Relaxed surfaces of Co5Ni3Si4 (Pm)

Miller indices refer to the conventional cell with roughly a = 4.9 Å, b = 3.7 Å, c = 7.0 Å, beta = 90.1°. A slab's termination, or an adsorbate's site, needn't be the most stable one. Unless it was free, the lattice is the bulk crystal's, which may come from another functional.

A (013) slab (20 Co, 12 Ni and 16 Si atoms), relaxed in RPBE with the first 24 atoms held:
48
Lattice="4.9642 0 0 -0.0517 13.2964 0 0 0 20.4687" pbc="T T F"
Si 0.989 1.134 5.827
Si 1.463 7.799 5.822
Co 1.557 3.407 5.915
Ni 0.191 5.577 5.878
Co 0.883 10.062 5.909
Ni 2.236 12.245 5.887
Si 3.874 3.627 6.031
Co 3.379 1.344 6.086
Co 4.053 8.008 6.119
Si 3.538 10.299 6.055
Ni 2.682 5.822 6.188
Co 4.711 12.455 6.207
Ni 0.167 2.397 7.766
Si 1.423 4.658 7.838
Ni 2.259 9.041 7.76
Si 0.961 11.305 7.836
Co 1.604 0.252 7.879
Co 0.85 6.891 7.865
Si 3.913 0.387 8.093
Co 4.096 4.816 8.087
Si 3.536 7.066 8.142
Co 3.267 11.463 8.086
Ni 2.657 2.676 8.208
Co 4.741 9.316 8.195
Co 0.842 3.742 9.848
Ni 2.252 5.904 9.787
Ni 0.124 12.56 9.793
Si 1.443 1.502 9.868
Si 0.93 8.157 9.855
Co 1.56 10.406 9.858
Co 4.107 1.654 10.049
Co 3.244 8.309 10.049
Si 3.491 3.906 10.123
Si 3.902 10.527 10.099
Co 4.748 6.151 10.184
Ni 2.595 12.807 10.19
Ni 2.224 2.767 11.799
Ni 0.157 9.41 11.807
Co 0.878 0.58 11.877
Si 0.984 4.949 11.909
Co 1.531 7.236 11.857
Si 1.356 11.579 11.925
Co 4.718 2.98 12.003
Co 3.338 5.125 12.047
Co 3.993 11.804 12.029
Si 3.467 0.791 12.115
Si 3.921 7.387 12.07
Ni 2.64 9.628 12.059

A (013) slab with C added as an adsorbate (1 C, 20 Co, 12 Ni and 16 Si atoms), relaxed in RPBE with the first 24 atoms held:
49
Lattice="4.9642 0 0 -0.0517 13.2964 0 0 0 20.4687" pbc="T T F"
Si 0.989 1.134 5.827
Si 1.463 7.799 5.822
Co 1.557 3.407 5.915
Ni 0.191 5.577 5.878
Co 0.883 10.062 5.909
Ni 2.236 12.245 5.887
Si 3.874 3.627 6.031
Co 3.379 1.344 6.086
Co 4.053 8.008 6.119
Si 3.538 10.299 6.055
Ni 2.682 5.822 6.188
Co 4.711 12.455 6.207
Ni 0.167 2.397 7.766
Si 1.423 4.658 7.838
Ni 2.259 9.041 7.76
Si 0.961 11.305 7.836
Co 1.604 0.252 7.879
Co 0.85 6.891 7.865
Si 3.913 0.387 8.093
Co 4.096 4.816 8.087
Si 3.536 7.066 8.142
Co 3.267 11.463 8.086
Ni 2.657 2.676 8.208
Co 4.741 9.316 8.195
Ni 2.253 5.892 9.773
Ni 0.124 12.558 9.789
Si 1.452 1.5 9.864
Co 0.88 3.726 9.87
Si 0.931 8.154 9.852
Co 1.568 10.403 9.859
Co 4.108 1.664 10.058
Si 3.505 3.899 10.118
Co 3.245 8.301 10.053
Si 3.908 10.52 10.091
Co 4.728 6.147 10.202
Ni 2.592 12.803 10.168
Si 0.962 5.01 11.824
Ni 0.179 9.422 11.805
Co 0.893 0.605 11.865
Co 1.547 7.252 11.862
Si 1.375 11.599 11.929
Ni 2.244 2.816 12.008
Co 4.017 11.792 12.019
Si 3.43 0.719 12.063
Co 4.718 2.993 12.123
Co 3.267 5.164 12.122
Si 3.939 7.437 12.107
Ni 2.657 9.647 12.059
C 3.493 3.719 13.107

A (013) slab with C added as an adsorbate (1 C, 20 Co, 12 Ni and 16 Si atoms), relaxed in RPBE with the first 24 atoms held:
49
Lattice="4.9642 0 0 -0.0517 13.2964 0 0 0 20.4687" pbc="T T F"
Si 3.467 0.771 5.831
Co 4.729 2.97 5.938
Co 3.334 5.112 5.909
Si 3.933 7.367 5.873
Ni 2.63 9.62 5.893
Co 4 11.784 5.941
Si 1.358 11.571 6.04
Co 0.878 0.567 6.106
Si 0.986 4.94 6.055
Co 1.541 7.222 6.116
Ni 2.234 2.747 6.174
Ni 0.147 9.391 6.169
Si 3.536 3.897 7.826
Co 4.741 6.146 7.773
Ni 2.605 12.802 7.76
Co 4.096 1.646 7.881
Co 3.267 8.293 7.883
Si 3.862 10.514 7.875
Si 1.423 1.489 8.13
Co 0.85 3.722 8.103
Si 0.961 8.136 8.132
Co 1.552 10.379 8.089
Ni 2.259 5.872 8.208
Ni 0.116 12.523 8.203
Ni 2.663 2.635 9.783
Si 3.521 7.047 9.834
Co 4.738 9.298 9.799
Si 3.911 0.402 9.854
Co 4.11 4.795 9.851
Co 3.285 11.465 9.889
Co 1.611 0.212 10.088
Si 1.459 4.641 10.136
Co 0.837 6.878 10.085
Si 0.941 11.292 10.107
Ni 0.166 2.395 10.185
Ni 2.253 9.027 10.194
Ni 2.715 5.787 11.776
Si 3.509 10.202 11.821
Co 3.399 1.295 11.876
Si 3.901 3.59 11.936
Co 4.074 7.961 11.861
Co 4.752 12.391 11.904
Si 0.972 1.183 12.083
Co 1.588 3.398 12.06
Ni 0.217 5.539 12.078
Co 0.86 9.999 12.128
Si 1.489 7.724 12.167
Ni 2.251 12.176 12.224
C 0.764 11.491 13.067

A (013) slab with O added as an adsorbate (20 Co, 12 Ni, 1 O and 16 Si atoms), relaxed in RPBE with the first 24 atoms held:
49
Lattice="4.9642 0 0 -0.0517 13.2964 0 0 0 20.4687" pbc="T T F"
Si 3.467 0.771 5.831
Co 4.729 2.97 5.938
Co 3.334 5.112 5.909
Si 3.933 7.367 5.873
Ni 2.63 9.62 5.893
Co 4 11.784 5.941
Si 1.358 11.571 6.04
Co 0.878 0.567 6.106
Si 0.986 4.94 6.055
Co 1.541 7.222 6.116
Ni 2.234 2.747 6.174
Ni 0.147 9.391 6.169
Si 3.536 3.897 7.826
Co 4.741 6.146 7.773
Ni 2.605 12.802 7.76
Co 4.096 1.646 7.881
Co 3.267 8.293 7.883
Si 3.862 10.514 7.875
Si 1.423 1.489 8.13
Co 0.85 3.722 8.103
Si 0.961 8.136 8.132
Co 1.552 10.379 8.089
Ni 2.259 5.872 8.208
Ni 0.116 12.523 8.203
Ni 2.67 2.629 9.791
Si 3.518 7.046 9.831
Co 4.741 9.276 9.797
Si 3.904 0.385 9.877
Co 4.102 4.789 9.854
Co 3.271 11.439 9.854
Co 1.581 0.261 10.1
Si 1.46 4.655 10.118
Co 0.832 6.874 10.077
Si 0.918 11.3 10.118
Ni 0.168 2.399 10.235
Ni 2.268 9.029 10.18
Ni 2.721 5.813 11.778
Co 4.062 7.982 11.848
Co 4.619 12.415 11.776
Co 3.355 1.298 11.922
Si 3.52 10.255 11.897
Co 1.646 3.46 12.034
Si 3.962 3.616 11.953
Co 0.855 10.015 12.036
Ni 2.171 12.141 12.024
Ni 0.228 5.583 12.081
Si 1.489 7.782 12.123
Si 1.11 1.235 12.167
O 4.802 0.589 13.082

A (013) slab with O added as an adsorbate (20 Co, 12 Ni, 1 O and 16 Si atoms), relaxed in RPBE with the first 24 atoms held:
49
Lattice="4.9642 0 0 -0.0517 13.2964 0 0 0 20.4687" pbc="T T F"
Si 0.989 1.134 5.827
Si 1.463 7.799 5.822
Co 1.557 3.407 5.915
Ni 0.191 5.577 5.878
Co 0.883 10.062 5.909
Ni 2.236 12.245 5.887
Si 3.874 3.627 6.031
Co 3.379 1.344 6.086
Co 4.053 8.008 6.119
Si 3.538 10.299 6.055
Ni 2.682 5.822 6.188
Co 4.711 12.455 6.207
Ni 0.167 2.397 7.766
Si 1.423 4.658 7.838
Ni 2.259 9.041 7.76
Si 0.961 11.305 7.836
Co 1.604 0.252 7.879
Co 0.85 6.891 7.865
Si 3.913 0.387 8.093
Co 4.096 4.816 8.087
Si 3.536 7.066 8.142
Co 3.267 11.463 8.086
Ni 2.657 2.676 8.208
Co 4.741 9.316 8.195
Si 1.407 1.504 9.844
Ni 2.276 5.899 9.784
Si 0.94 8.161 9.842
Ni 0.116 12.56 9.787
Co 0.826 3.769 9.892
Co 1.566 10.407 9.857
Co 4.069 1.656 10.041
Co 3.263 8.314 10.04
Si 3.495 3.91 10.131
Si 3.909 10.526 10.096
Co 4.774 6.148 10.214
Ni 2.581 12.801 10.19
Ni 2.23 2.722 11.733
Co 1.582 7.267 11.831
Ni 0.194 9.423 11.811
Co 0.87 0.585 11.858
Si 1.383 11.583 11.934
Si 1.038 4.996 11.951
Co 4.016 11.796 12.022
Si 3.458 0.751 12.106
Co 4.71 2.864 12.073
Co 3.312 5.147 12.091
Si 3.962 7.416 12.06
Ni 2.674 9.635 12.057
O 4.818 4.462 13.101

A (013) slab with O added as an adsorbate (20 Co, 12 Ni, 1 O and 16 Si atoms), relaxed in RPBE with the first 24 atoms held:
49
Lattice="4.9642 0 0 -0.0517 13.2964 0 0 0 20.4687" pbc="T T F"
Si 0.989 1.134 5.827
Si 1.463 7.799 5.822
Co 1.557 3.407 5.915
Ni 0.191 5.577 5.878
Co 0.883 10.062 5.909
Ni 2.236 12.245 5.887
Si 3.874 3.627 6.031
Co 3.379 1.344 6.086
Co 4.053 8.008 6.119
Si 3.538 10.299 6.055
Ni 2.682 5.822 6.188
Co 4.711 12.455 6.207
Ni 0.167 2.397 7.766
Si 1.423 4.658 7.838
Ni 2.259 9.041 7.76
Si 0.961 11.305 7.836
Co 1.604 0.252 7.879
Co 0.85 6.891 7.865
Si 3.913 0.387 8.093
Co 4.096 4.816 8.087
Si 3.536 7.066 8.142
Co 3.267 11.463 8.086
Ni 2.657 2.676 8.208
Co 4.741 9.316 8.195
Co 0.832 3.742 9.847
Ni 2.259 5.904 9.778
Si 0.958 8.158 9.836
Ni 0.108 12.561 9.793
Si 1.436 1.506 9.85
Co 1.564 10.433 9.901
Co 4.087 1.657 10.039
Si 3.481 3.904 10.118
Co 3.262 8.321 10.053
Si 3.891 10.537 10.112
Co 4.76 6.149 10.176
Ni 2.58 12.796 10.233
Co 0.834 0.612 11.838
Ni 2.19 2.779 11.801
Co 1.535 7.21 11.843
Ni 0.182 9.374 11.75
Si 0.966 4.942 11.917
Co 4.684 2.982 12.004
Co 3.326 5.116 12.04
Si 1.348 11.621 11.994
Si 3.431 0.815 12.104
Si 3.943 7.348 12.055
Ni 2.68 9.472 12.138
Co 4.052 11.823 12.087
O 2.547 11.152 13.126
